Relaxed point defects in ZnTi4N3 (P63/mmc)

Each is one defect in a periodic cell, named by the atoms that it adds and removes. Nearby atoms may have rearranged, and its site needn't be the most stable one. Unless it was free, the lattice is the bulk crystal's, which may come from another functional.

One interstitial He atom (HeN42Ti56Zn14, net moment 0.7 μB), relaxed in r2SCAN with the lattice free:
113
Lattice="5.9894 5.1869 0 1.4972 -7.7802 0 0 0 -23.1951" pbc="T T T"
N 1.497 -7.779 -23.191
N 2.994 -5.19 -23.191
N 1.498 -2.594 -23.191
N 4.488 -2.595 -23.191
N 5.987 -0.001 -23.191
N 4.492 2.59 -23.191
Ti 1.497 -6.053 -21.94
Ti 2.993 -3.459 -21.939
Ti 5.988 -3.459 -21.937
Ti 1.497 -0.866 -21.945
Ti 4.491 -0.865 -21.944
Ti 2.993 1.727 -21.944
Ti 5.988 1.727 -21.94
N 1.496 -4.324 -20.728
N 4.491 -4.324 -20.729
N 2.994 -1.73 -20.729
N 5.987 -1.73 -20.729
N 1.497 0.863 -20.729
N 4.49 0.863 -20.729
N 5.989 3.457 -20.729
Ti 2.994 -5.188 -19.615
Ti 1.496 -2.594 -19.615
Ti 4.491 -2.595 -19.616
Ti 2.994 -0.001 -19.617
Ti 5.988 -0.002 -19.615
Ti 4.491 2.592 -19.616
Ti 5.989 5.186 -19.616
Zn 1.496 -6.049 -17.405
Zn 2.99 -3.461 -17.405
Zn 5.988 -3.459 -17.405
Zn 1.495 -0.866 -17.405
Zn 4.491 -0.867 -17.405
Zn 2.994 1.728 -17.405
Zn 5.991 1.726 -17.405
Ti 2.994 -5.188 -15.195
Ti 1.496 -2.594 -15.195
Ti 4.491 -2.595 -15.195
Ti 2.994 -0.001 -15.193
Ti 5.988 -0.002 -15.195
Ti 4.491 2.592 -15.195
Ti 5.989 5.186 -15.194
N 1.496 -4.324 -14.082
N 4.491 -4.324 -14.082
N 2.994 -1.73 -14.081
N 5.987 -1.73 -14.082
N 1.497 0.863 -14.082
N 4.49 0.863 -14.081
N 5.989 3.457 -14.082
Ti 1.497 -6.053 -12.871
Ti 2.993 -3.459 -12.871
Ti 5.988 -3.459 -12.874
Ti 1.497 -0.866 -12.866
Ti 4.491 -0.865 -12.866
Ti 2.993 1.727 -12.866
Ti 5.988 1.727 -12.871
N 1.497 -7.779 -11.62
N 2.994 -5.19 -11.62
N 1.498 -2.594 -11.62
N 4.488 -2.595 -11.62
N 2.994 -0.001 -11.612
N 5.987 -0.001 -11.62
N 4.492 2.59 -11.62
Ti 1.496 -4.324 -10.375
Ti 4.494 -4.326 -10.379
Ti 2.99 -1.727 -10.364
Ti 5.985 -1.731 -10.378
Ti 1.5 0.864 -10.364
Ti 4.489 0.859 -10.364
Ti 5.989 3.461 -10.378
N 1.504 -6.049 -9.168
N 2.986 -3.455 -9.168
N 5.988 -3.459 -9.177
N 5.988 1.719 -9.168
N 1.509 -0.857 -9.147
N 4.477 -0.859 -9.146
N 2.995 1.712 -9.146
Ti 4.494 -2.607 -8.068
Ti 7.473 -2.591 -8.067
Ti 4.5 2.6 -8.068
Ti 2.999 -5.173 -8.039
Ti 1.48 -2.597 -8.04
Ti 2.994 -0.002 -7.979
Ti 5.999 -0.013 -8.039
Zn 2.414 -6.661 -5.808
Zn 4.609 -4.508 -5.808
Zn 1.493 -4.322 -5.808
Zn 3.057 -2.354 -5.808
Zn 5.763 -1.74 -5.808
He 2.989 -0.001 -5.808
Zn 4.995 1.231 -5.808
Zn 6.091 3.65 -5.808
Ti 2.999 -5.173 -3.577
Ti 1.48 -2.597 -3.576
Ti 2.994 -0.002 -3.637
Ti 5.999 -0.013 -3.577
Ti 4.494 -2.607 -3.548
Ti 7.473 -2.591 -3.549
Ti 4.5 2.6 -3.548
N 1.509 -0.857 -2.469
N 4.477 -0.859 -2.469
N 2.995 1.712 -2.469
N 1.504 -6.049 -2.448
N 2.986 -3.455 -2.448
N 5.988 -3.459 -2.439
N 5.988 1.719 -2.447
Ti 2.99 -1.727 -1.251
Ti 1.5 0.864 -1.252
Ti 4.489 0.859 -1.252
Ti 1.496 -4.324 -1.24
Ti 4.494 -4.326 -1.237
Ti 5.985 -1.731 -1.237
Ti 5.989 3.461 -1.237
N 2.994 -0.001 -0.004

One interstitial B atom (BN42Ti56Zn14), relaxed in r2SCAN with the lattice free:
113
Lattice="5.9875 5.1853 0 1.4969 -7.778 0 0 0 -23.0803" pbc="T T T"
Ti 1.498 -6.058 -21.86
Ti 2.995 -3.466 -21.848
Ti 5.988 -3.465 -21.85
Ti 1.497 -0.872 -21.848
Ti 4.492 -0.872 -21.848
Ti 2.995 1.719 -21.85
Ti 5.989 1.721 -21.85
N 1.498 -4.33 -20.638
N 4.492 -4.33 -20.639
N 2.995 -1.737 -20.635
N 5.989 -1.737 -20.638
N 1.498 0.856 -20.638
N 4.492 0.856 -20.639
N 5.988 3.449 -20.639
Ti 2.994 -5.194 -19.524
Ti 1.497 -2.6 -19.523
Ti 4.492 -2.603 -19.523
Ti 0.002 -0.007 -19.524
Ti 2.996 -0.007 -19.523
Ti 5.989 -0.009 -19.524
Ti 4.492 2.584 -19.525
Zn 1.498 -6.058 -17.311
Zn 2.99 -3.471 -17.311
Zn 5.998 -3.472 -17.311
Zn 1.495 -0.866 -17.311
Zn 4.499 -0.874 -17.311
Zn 2.996 1.731 -17.311
Zn 5.978 1.715 -17.311
Ti 2.994 -5.194 -15.099
Ti 1.497 -2.6 -15.099
Ti 4.492 -2.603 -15.099
Ti 0.002 -0.007 -15.099
Ti 2.996 -0.007 -15.099
Ti 5.989 -0.009 -15.099
Ti 4.492 2.584 -15.098
N 1.498 -4.33 -13.985
N 4.492 -4.33 -13.984
N 2.995 -1.737 -13.988
N 5.989 -1.737 -13.985
N 1.498 0.856 -13.985
N 4.492 0.856 -13.984
N 5.988 3.449 -13.984
Ti 1.498 -6.058 -12.763
Ti 2.995 -3.466 -12.774
Ti 5.988 -3.465 -12.773
Ti 1.497 -0.872 -12.774
Ti 4.492 -0.872 -12.774
Ti 2.995 1.719 -12.773
Ti 5.989 1.721 -12.773
N 2.992 -5.195 -11.52
N 1.495 -2.603 -11.524
N 4.495 -2.603 -11.524
N 0.002 -0.005 -11.52
N 2.995 -0.005 -11.524
N 5.991 -0.01 -11.52
N 4.492 2.584 -11.522
Ti 1.499 -4.33 -10.262
Ti 4.478 -4.342 -10.276
Ti 2.995 -1.737 -10.299
Ti 5.989 -1.736 -10.262
Ti 1.497 0.856 -10.262
Ti 4.509 0.85 -10.276
Ti 5.985 3.467 -10.276
N 1.498 -6.058 -9.051
N 2.979 -3.49 -9.072
N 5.987 -3.458 -9.063
N 4.521 -0.874 -9.072
N 1.484 -0.847 -9.072
N 2.989 1.715 -9.063
N 5.996 1.718 -9.063
Ti 1.5 -2.565 -8
Ti 4.46 -2.617 -8
Ti 3.025 -0.028 -8
Ti 4.492 2.584 -7.979
Ti 2.973 -5.226 -7.855
Ti 7.468 -2.566 -7.855
Ti 6.027 -0.011 -7.855
B 1.498 -6.058 -5.771
Zn 4.688 -4.223 -5.771
Zn 1.677 -3.982 -5.771
Zn 5.598 -1.755 -5.771
Zn 2.995 -1.737 -5.771
Zn 1.709 0.527 -5.771
Zn 4.301 0.972 -5.771
Zn 5.983 3.225 -5.771
Ti 2.973 -5.226 -3.687
Ti 7.468 -2.566 -3.687
Ti 6.027 -0.011 -3.687
Ti 4.492 2.584 -3.564
Ti 1.5 -2.565 -3.543
Ti 4.46 -2.617 -3.543
Ti 3.025 -0.028 -3.543
N 1.498 -6.058 -2.491
N 2.979 -3.49 -2.471
N 5.987 -3.458 -2.479
N 4.521 -0.874 -2.471
N 1.484 -0.846 -2.471
N 2.989 1.715 -2.479
N 5.996 1.718 -2.479
Ti 1.499 -4.33 -1.281
Ti 4.478 -4.342 -1.267
Ti 5.989 -1.736 -1.281
Ti 1.497 0.856 -1.281
Ti 4.509 0.85 -1.267
Ti 5.985 3.467 -1.267
Ti 2.995 -1.737 -1.243
N 2.992 -5.195 -0.022
N 1.495 -2.603 -0.018
N 4.495 -2.603 -0.018
N 0.002 -0.005 -0.022
N 2.995 -0.005 -0.018
N 5.991 -0.01 -0.022
N 4.492 2.584 -0.021

One interstitial Be atom (BeN42Ti56Zn14), relaxed in r2SCAN with the lattice free:
113
Lattice="5.9947 5.1916 0 1.4987 -7.7874 0 0 0 -23.11" pbc="T T T"
Ti 1.5 -6.065 -21.884
Ti 2.998 -3.471 -21.877
Ti 5.994 -3.469 -21.879
Ti 1.499 -0.873 -21.877
Ti 4.498 -0.873 -21.877
Ti 2.999 1.721 -21.879
Ti 5.997 1.723 -21.879
N 1.5 -4.335 -20.666
N 4.497 -4.335 -20.668
N 2.998 -1.739 -20.664
N 5.996 -1.739 -20.666
N 1.5 0.857 -20.666
N 4.498 0.857 -20.668
N 5.995 3.453 -20.668
Ti 2.998 -5.2 -19.556
Ti 1.498 -2.604 -19.554
Ti 4.498 -2.605 -19.554
Ti 0.001 -0.008 -19.556
Ti 2.999 -0.007 -19.554
Ti 5.996 -0.009 -19.556
Ti 4.497 2.587 -19.555
Zn 1.5 -6.065 -17.344
Zn 2.997 -3.473 -17.344
Zn 6.005 -3.474 -17.344
Zn 1.498 -0.87 -17.344
Zn 4.501 -0.873 -17.344
Zn 2.998 1.733 -17.344
Zn 5.987 1.717 -17.344
Ti 2.998 -5.2 -15.133
Ti 1.498 -2.604 -15.135
Ti 4.498 -2.605 -15.135
Ti 0.001 -0.008 -15.133
Ti 2.999 -0.007 -15.135
Ti 5.996 -0.009 -15.133
Ti 4.497 2.587 -15.133
N 1.5 -4.335 -14.022
N 4.497 -4.335 -14.021
N 2.998 -1.739 -14.024
N 5.996 -1.739 -14.022
N 1.5 0.857 -14.022
N 4.498 0.857 -14.021
N 5.995 3.453 -14.021
Ti 1.5 -6.065 -12.804
Ti 2.998 -3.471 -12.811
Ti 5.994 -3.469 -12.809
Ti 1.499 -0.873 -12.811
Ti 4.498 -0.873 -12.811
Ti 2.999 1.721 -12.809
Ti 5.997 1.723 -12.809
N 2.996 -5.2 -11.56
N 1.497 -2.605 -11.564
N 4.499 -2.606 -11.564
N 0.002 -0.006 -11.56
N 2.999 -0.006 -11.564
N 5.997 -0.01 -11.56
N 4.497 2.587 -11.56
Ti 1.499 -4.337 -10.304
Ti 4.488 -4.346 -10.315
Ti 2.998 -1.739 -10.338
Ti 5.998 -1.739 -10.304
Ti 1.498 0.859 -10.304
Ti 4.511 0.855 -10.315
Ti 5.991 3.466 -10.315
N 1.5 -6.065 -9.099
N 2.98 -3.487 -9.113
N 5.991 -3.466 -9.099
N 4.522 -0.881 -9.113
N 1.493 -0.849 -9.113
N 2.998 1.716 -9.099
N 6.001 1.724 -9.099
Ti 1.498 -2.563 -8.033
Ti 4.463 -2.626 -8.033
Ti 3.034 -0.028 -8.033
Ti 4.497 2.587 -8.002
Ti 2.984 -5.222 -7.932
Ti 7.483 -2.581 -7.932
Ti 6.022 -0.01 -7.932
Be 1.5 -6.065 -5.789
Zn 4.61 -4.279 -5.789
Zn 1.687 -3.925 -5.789
Zn 5.547 -1.781 -5.789
Zn 2.998 -1.739 -5.789
Zn 1.761 0.49 -5.789
Zn 4.393 0.927 -5.789
Zn 5.988 3.327 -5.789
Ti 2.984 -5.222 -3.646
Ti 7.483 -2.581 -3.646
Ti 6.022 -0.01 -3.646
Ti 4.497 2.587 -3.576
Ti 1.498 -2.563 -3.546
Ti 4.462 -2.626 -3.546
Ti 3.034 -0.028 -3.546
N 1.5 -6.065 -2.479
N 2.98 -3.487 -2.465
N 5.991 -3.466 -2.479
N 4.522 -0.881 -2.465
N 1.493 -0.849 -2.465
N 2.998 1.716 -2.479
N 6.001 1.724 -2.479
Ti 1.499 -4.337 -1.274
Ti 4.488 -4.346 -1.264
Ti 5.998 -1.739 -1.274
Ti 1.498 0.859 -1.274
Ti 4.511 0.855 -1.264
Ti 5.991 3.466 -1.264
Ti 2.998 -1.739 -1.24
N 2.996 -5.2 -0.018
N 1.497 -2.605 -0.015
N 4.499 -2.606 -0.015
N 0.002 -0.006 -0.018
N 2.999 -0.006 -0.015
N 5.997 -0.01 -0.018
N 4.497 2.587 -0.018

One interstitial H atom (HN42Ti56Zn14, net moment 1.5 μB), relaxed in r2SCAN with the lattice free:
113
Lattice="5.9886 5.1863 0 1.4971 -7.7794 0 0 0 -23.1097" pbc="T T T"
N 1.497 -7.775 -23.091
N 2.992 -5.184 -23.103
N 1.496 -2.585 -23.103
N 4.495 -2.589 -23.103
N 2.991 0.003 -23.102
N 5.992 0.003 -23.102
N 4.491 2.601 -23.102
Ti 2.994 -3.453 -21.866
Ti 4.488 -0.855 -21.862
Ti 2.999 1.734 -21.862
Ti 5.987 1.729 -21.862
Ti 1.498 -6.055 -21.838
Ti 5.996 -3.447 -21.838
Ti 1.489 -0.856 -21.838
N 1.502 -4.324 -20.653
N 4.495 -4.309 -20.653
N 2.986 -1.725 -20.653
N 4.491 0.869 -20.659
N 6.003 -1.731 -20.62
N 1.484 0.86 -20.62
N 5.987 3.479 -20.62
Ti 3.006 -5.177 -19.541
Ti 1.495 -2.601 -19.541
Ti 4.481 -2.58 -19.541
Ti 3.006 0.002 -19.549
Ti 5.985 0.016 -19.549
Ti 4.483 2.589 -19.549
Ti 1.497 -7.775 -19.376
H 1.497 -7.775 -17.331
Zn 1.483 -5.731 -17.331
Zn 5.723 -3.622 -17.331
Zn 2.994 -3.453 -17.331
Zn 1.776 -1.005 -17.331
Zn 4.594 -0.857 -17.331
Zn 2.945 1.643 -17.331
Zn 5.935 1.821 -17.331
Ti 1.497 -7.775 -15.286
Ti 3.006 -5.177 -15.12
Ti 1.495 -2.601 -15.12
Ti 4.481 -2.58 -15.12
Ti 3.006 0.002 -15.112
Ti 5.985 0.016 -15.112
Ti 4.483 2.589 -15.112
N 1.502 -4.324 -14.009
N 4.495 -4.309 -14.009
N 2.986 -1.725 -14.009
N 6.003 -1.731 -14.042
N 1.484 0.86 -14.042
N 4.491 0.869 -14.002
N 5.987 3.479 -14.042
Ti 1.498 -6.055 -12.824
Ti 2.994 -3.453 -12.795
Ti 5.996 -3.447 -12.824
Ti 1.489 -0.856 -12.824
Ti 4.488 -0.855 -12.799
Ti 2.999 1.734 -12.799
Ti 5.987 1.729 -12.799
N 1.497 -7.775 -11.57
N 2.992 -5.184 -11.559
N 1.496 -2.585 -11.559
N 4.495 -2.589 -11.559
N 2.991 0.003 -11.559
N 5.992 0.003 -11.559
N 4.491 2.601 -11.559
Ti 1.498 -4.318 -10.308
Ti 4.492 -4.316 -10.308
Ti 2.993 -1.724 -10.308
Ti 5.989 -1.724 -10.317
Ti 1.497 0.869 -10.317
Ti 4.491 0.869 -10.307
Ti 5.988 3.463 -10.317
N 1.497 -6.047 -9.099
N 2.994 -3.453 -9.097
N 5.989 -3.452 -9.099
N 1.496 -0.859 -9.099
N 4.492 -0.86 -9.098
N 2.994 1.733 -9.098
N 5.989 1.734 -9.098
Ti 1.497 -7.775 -7.986
Ti 2.994 -5.182 -7.985
Ti 1.496 -2.588 -7.985
Ti 4.492 -2.588 -7.985
Ti 2.993 0.005 -7.985
Ti 5.989 0.004 -7.985
Ti 4.492 2.598 -7.985
Zn 1.497 -4.315 -5.776
Zn 4.49 -4.318 -5.776
Zn 2.996 -1.725 -5.776
Zn 5.99 -1.723 -5.776
Zn 1.497 0.868 -5.776
Zn 4.491 0.869 -5.776
Zn 5.987 3.464 -5.776
Ti 1.497 -7.775 -3.566
Ti 2.994 -5.182 -3.567
Ti 1.496 -2.588 -3.567
Ti 4.492 -2.588 -3.567
Ti 2.993 0.005 -3.567
Ti 5.989 0.004 -3.567
Ti 4.492 2.598 -3.567
N 1.497 -6.047 -2.452
N 2.994 -3.453 -2.455
N 5.989 -3.452 -2.452
N 1.496 -0.859 -2.452
N 4.492 -0.86 -2.454
N 2.994 1.733 -2.454
N 5.989 1.734 -2.454
Ti 1.498 -4.318 -1.243
Ti 4.492 -4.316 -1.243
Ti 2.993 -1.724 -1.243
Ti 5.989 -1.724 -1.235
Ti 1.497 0.869 -1.235
Ti 4.491 0.869 -1.245
Ti 5.988 3.463 -1.235

One interstitial C atom (CN42Ti56Zn14), relaxed in r2SCAN with the lattice free:
113
Lattice="5.9801 5.179 0 1.495 -7.7684 0 0 0 -23.1575" pbc="T T T"
Ti 1.496 -6.05 -21.926
Ti 2.995 -3.462 -21.914
Ti 5.982 -3.462 -21.914
Ti 1.493 -0.875 -21.914
Ti 4.485 -0.868 -21.914
Ti 2.992 1.719 -21.914
Ti 5.98 1.718 -21.914
N 1.496 -4.324 -20.702
N 4.486 -4.325 -20.703
N 2.991 -1.735 -20.7
N 5.981 -1.735 -20.702
N 1.496 0.855 -20.702
N 4.487 0.856 -20.703
N 5.98 3.445 -20.703
Ti 2.989 -5.187 -19.585
Ti 1.495 -2.597 -19.587
Ti 4.486 -2.599 -19.587
Ti 0.002 -0.007 -19.585
Ti 2.993 -0.008 -19.587
Ti 5.982 -0.01 -19.585
Ti 4.486 2.581 -19.589
Zn 1.496 -6.05 -17.372
Zn 2.987 -3.465 -17.373
Zn 5.986 -3.467 -17.373
Zn 1.495 -0.865 -17.373
Zn 4.492 -0.873 -17.373
Zn 2.994 1.725 -17.373
Zn 5.974 1.717 -17.373
Ti 2.991 -5.187 -15.16
Ti 1.496 -2.597 -15.159
Ti 4.486 -2.598 -15.159
Ti 0.001 -0.008 -15.16
Ti 2.992 -0.009 -15.159
Ti 5.981 -0.009 -15.16
Ti 4.486 2.581 -15.159
N 1.496 -4.325 -14.043
N 4.486 -4.324 -14.042
N 2.991 -1.735 -14.043
N 5.982 -1.734 -14.043
N 1.496 0.855 -14.043
N 4.486 0.855 -14.042
N 5.982 3.444 -14.042
Ti 1.496 -6.05 -12.823
Ti 2.989 -3.462 -12.831
Ti 5.981 -3.46 -12.832
Ti 1.496 -0.869 -12.831
Ti 4.488 -0.872 -12.831
Ti 2.99 1.717 -12.832
Ti 5.982 1.718 -12.832
N 2.99 -5.189 -11.576
N 1.496 -2.601 -11.578
N 4.489 -2.597 -11.578
N 0.001 -0.007 -11.576
N 2.989 -0.007 -11.578
N 5.983 -0.009 -11.576
N 4.486 2.581 -11.58
Ti 1.498 -4.333 -10.317
Ti 4.481 -4.326 -10.334
Ti 2.991 -1.735 -10.343
Ti 5.988 -1.728 -10.317
Ti 1.487 0.857 -10.317
Ti 4.491 0.851 -10.334
Ti 5.982 3.45 -10.334
N 1.496 -6.05 -9.077
N 2.984 -3.48 -9.124
N 5.984 -3.454 -9.123
N 1.483 -0.856 -9.124
N 4.506 -0.868 -9.124
N 2.984 1.717 -9.123
N 5.986 1.712 -9.123
Ti 1.501 -2.583 -8.029
Ti 4.471 -2.601 -8.029
Ti 3.001 -0.02 -8.029
Ti 4.486 2.581 -8.026
Ti 3.001 -5.198 -7.942
Ti 5.986 0.006 -7.942
Ti 5.967 5.168 -7.942
Zn 4.709 -4.204 -5.797
Zn 1.615 -4.069 -5.822
Zn 5.701 -1.759 -5.822
Zn 2.991 -1.735 -5.797
Zn 1.657 0.624 -5.822
Zn 4.27 0.988 -5.797
Zn 5.974 3.191 -5.797
C 1.496 -6.05 -5.263
Ti 2.949 -5.224 -3.674
Ti 7.465 -2.543 -3.674
Ti 6.034 -0.026 -3.674
Ti 1.496 -2.566 -3.552
Ti 4.459 -2.613 -3.552
Ti 3.018 -0.024 -3.552
Ti 4.486 2.581 -3.57
N 2.976 -3.48 -2.47
N 5.978 -3.453 -2.474
N 4.511 -0.875 -2.47
N 1.487 -0.849 -2.47
N 2.986 1.712 -2.474
N 5.989 1.717 -2.474
N 1.496 -6.05 -2.426
Ti 1.496 -4.315 -1.262
Ti 4.471 -4.338 -1.264
Ti 5.973 -1.739 -1.262
Ti 4.506 0.848 -1.264
Ti 1.504 0.85 -1.262
Ti 5.977 3.465 -1.264
Ti 2.991 -1.735 -1.243
N 2.99 -5.188 -0.012
N 1.493 -2.597 -0.009
N 4.488 -2.601 -0.009
N 0.001 -0.007 -0.012
N 2.993 -0.006 -0.009
N 5.983 -0.009 -0.012
N 4.486 2.581 -0.015

One interstitial F atom (FN42Ti56Zn14, net moment 1.3 μB), relaxed in r2SCAN with the lattice free:
113
Lattice="5.9945 5.1914 0 1.4986 -7.7871 0 0 0 -23.1468" pbc="T T T"
Ti 1.501 -6.06 -21.905
Ti 2.998 -3.462 -21.892
Ti 5.997 -3.461 -21.905
Ti 1.498 -0.867 -21.905
Ti 4.499 -0.867 -21.895
Ti 2.998 1.727 -21.895
Ti 5.995 1.731 -21.895
N 1.5 -4.328 -20.686
N 4.498 -4.327 -20.686
N 2.998 -1.731 -20.686
N 5.997 -1.732 -20.688
N 1.499 0.863 -20.688
N 4.497 0.864 -20.685
N 5.995 3.461 -20.688
Ti 2.997 -5.194 -19.575
Ti 1.5 -2.595 -19.575
Ti 4.499 -2.598 -19.575
Ti 0.001 -0.001 -19.574
Ti 2.998 -0.002 -19.575
Ti 5.997 -0.002 -19.575
Ti 4.497 2.595 -19.575
Zn 1.502 -6.061 -17.366
Zn 2.998 -3.462 -17.366
Zn 5.997 -3.46 -17.366
Zn 1.497 -0.867 -17.366
Zn 4.496 -0.869 -17.366
Zn 2.997 1.731 -17.367
Zn 5.998 1.729 -17.367
Ti 2.997 -5.194 -15.158
Ti 1.5 -2.595 -15.158
Ti 4.499 -2.598 -15.158
Ti 0.001 -0.001 -15.159
Ti 2.998 -0.002 -15.158
Ti 5.997 -0.002 -15.158
Ti 4.497 2.595 -15.158
N 1.5 -4.328 -14.047
N 4.498 -4.327 -14.047
N 2.998 -1.731 -14.047
N 5.997 -1.732 -14.045
N 1.499 0.863 -14.045
N 4.497 0.864 -14.048
N 5.995 3.461 -14.045
Ti 1.501 -6.06 -12.828
Ti 2.998 -3.462 -12.841
Ti 5.997 -3.461 -12.828
Ti 1.498 -0.867 -12.828
Ti 4.499 -0.866 -12.838
Ti 2.998 1.727 -12.838
Ti 5.995 1.731 -12.838
N 2.999 -5.198 -11.586
N 1.495 -2.595 -11.586
N 4.501 -2.594 -11.586
N 0.001 -0.001 -11.574
N 2.994 -0.001 -11.587
N 5.997 -0.006 -11.587
N 4.5 2.598 -11.587
Ti 1.502 -4.32 -10.352
Ti 4.49 -4.329 -10.352
Ti 3.004 -1.737 -10.352
Ti 4.497 0.864 -10.354
Ti 6.005 -1.733 -10.318
Ti 1.493 0.856 -10.318
Ti 5.992 3.469 -10.318
N 2.998 -3.462 -9.155
N 1.501 -6.077 -9.102
N 6.012 -3.451 -9.102
N 1.482 -0.858 -9.102
N 4.506 -0.865 -9.144
N 2.995 1.72 -9.144
N 5.989 1.736 -9.144
Ti 3.01 -5.18 -8.044
Ti 1.505 -2.614 -8.044
Ti 4.48 -2.594 -8.044
Ti 3.015 -0.011 -8.024
Ti 5.996 0.018 -8.024
Ti 4.481 2.585 -8.024
Ti 0.001 -0.001 -7.833
Zn 1.61 -4.508 -5.793
Zn 4.598 -4.142 -5.793
Zn 2.787 -1.737 -5.793
Zn 5.447 -1.482 -5.793
F 0.001 -0.001 -5.793
Zn 4.497 0.864 -5.793
Zn 1.991 1.214 -5.793
Zn 6.053 2.859 -5.793
Ti 0.001 -0.001 -3.753
Ti 3.015 -0.011 -3.562
Ti 5.996 0.018 -3.562
Ti 4.481 2.585 -3.562
Ti 3.01 -5.18 -3.542
Ti 1.505 -2.614 -3.542
Ti 4.48 -2.594 -3.542
N 1.501 -6.077 -2.484
N 6.012 -3.451 -2.484
N 1.482 -0.858 -2.484
N 2.998 -3.462 -2.431
N 4.506 -0.865 -2.442
N 2.995 1.72 -2.442
N 5.989 1.736 -2.442
Ti 6.005 -1.733 -1.268
Ti 1.493 0.856 -1.268
Ti 5.992 3.469 -1.268
Ti 1.502 -4.32 -1.235
Ti 4.49 -4.329 -1.235
Ti 3.004 -1.737 -1.235
Ti 4.497 0.864 -1.232
N 2.999 -5.198 0
N 1.495 -2.595 0
N 4.501 -2.594 0
N 0.001 -0.001 -0.013
N 2.994 -0.001 0.001
N 5.997 -0.006 0.001
N 4.5 2.598 0.001

One interstitial O atom (N42OTi56Zn14), relaxed in r2SCAN with the lattice free:
113
Lattice="5.9927 5.1792 0.0133 1.4977 -7.7682 -0.0258 0.0128 -0.0746 -23.284" pbc="T T T"
N 1.503 -7.797 -23.281
N 2.999 -5.206 -23.274
N 1.503 -2.617 -23.266
N 4.499 -2.614 -23.267
N 3 -0.025 -23.254
N 5.998 -0.026 -23.261
N 4.5 2.562 -23.25
Ti 1.503 -6.069 -22.029
Ti 3.002 -3.485 -22.021
Ti 6.001 -3.484 -22.017
Ti 1.502 -0.895 -22.012
Ti 4.5 -0.895 -22.01
Ti 3.001 1.694 -22
Ti 5.996 1.698 -21.996
N 1.504 -4.35 -20.805
N 4.499 -4.35 -20.804
N 3.002 -1.758 -20.798
N 6 -1.76 -20.798
N 1.503 0.829 -20.792
N 4.5 0.829 -20.789
N 6 3.419 -20.781
Ti 1.506 -7.805 -19.703
Ti 3.001 -5.217 -19.693
Ti 1.507 -2.627 -19.687
Ti 4.499 -2.626 -19.688
Ti 3.003 -0.035 -19.678
Ti 5.999 -0.039 -19.679
Ti 4.501 2.553 -19.671
Zn 1.506 -6.082 -17.485
Zn 3.005 -3.495 -17.479
Zn 5.997 -3.492 -17.481
Zn 1.51 -0.91 -17.469
Zn 4.497 -0.905 -17.47
Zn 3.005 1.687 -17.462
Zn 6.001 1.684 -17.464
Ti 3.005 -5.229 -15.273
Ti 1.507 -2.64 -15.265
Ti 4.502 -2.641 -15.267
Ti 0.009 -0.051 -15.254
Ti 3.004 -0.05 -15.256
Ti 6.001 -0.05 -15.259
Ti 4.503 2.538 -15.25
N 1.507 -4.371 -14.154
N 4.502 -4.37 -14.156
N 6.001 -1.781 -14.15
N 3.006 -1.782 -14.148
N 1.507 0.809 -14.139
N 4.504 0.809 -14.14
N 6.002 3.398 -14.133
Ti 1.508 -6.102 -12.948
Ti 3.004 -3.514 -12.937
Ti 6.001 -3.511 -12.945
Ti 1.509 -0.922 -12.933
Ti 4.504 -0.923 -12.937
Ti 3.005 1.667 -12.924
Ti 6.003 1.668 -12.924
N 3.003 -5.24 -11.689
N 1.508 -2.655 -11.682
N 4.503 -2.655 -11.689
N 0.011 -0.065 -11.68
N 3.008 -0.064 -11.68
N 6.006 -0.059 -11.679
N 4.503 2.526 -11.671
Ti 1.511 -4.384 -10.423
Ti 4.506 -4.389 -10.441
Ti 3.004 -1.801 -10.442
Ti 6.001 -1.786 -10.447
Ti 1.507 0.8 -10.426
Ti 4.506 0.795 -10.431
Ti 6.005 3.382 -10.424
N 1.522 -6.106 -9.224
N 2.998 -3.538 -9.206
N 5.991 -3.539 -9.249
N 1.506 -0.925 -9.236
N 4.528 -0.942 -9.244
N 2.992 1.657 -9.206
N 6.01 1.665 -9.206
Ti 3.054 -0.088 -8.152
Ti 3.01 -5.253 -8.053
Ti 4.51 -2.665 -8.133
Ti 1.507 -2.626 -8.06
Ti 6.014 -0.064 -8.092
Ti 4.492 2.505 -8.08
Ti 5.962 5.096 -8.123
Zn 1.555 -0.108 -6.128
Zn 1.245 -4.241 -5.841
Zn 4.76 -4.141 -5.844
Zn 3.164 -2.018 -5.835
Zn 5.883 -1.612 -5.847
Zn 4.481 0.879 -5.845
Zn 5.849 3.28 -5.809
O 1.483 1.033 -4.612
Ti 1.519 -7.702 -3.622
Ti 2.983 -5.141 -3.604
Ti 1.501 -2.551 -3.585
Ti 2.958 0.067 -3.587
Ti 5.943 0.06 -3.552
Ti 4.504 -2.547 -3.548
Ti 4.492 2.651 -3.521
N 1.485 -5.981 -2.444
N 2.988 -3.387 -2.44
N 5.985 -3.408 -2.443
N 1.487 -0.807 -2.443
N 4.489 -0.818 -2.441
N 2.98 1.783 -2.411
N 5.989 1.778 -2.435
Ti 4.478 -4.256 -1.22
Ti 1.483 -4.249 -1.234
Ti 2.989 -1.661 -1.237
Ti 5.987 -1.691 -1.225
Ti 1.49 0.915 -1.214
Ti 4.488 0.905 -1.213
Ti 5.989 3.5 -1.22
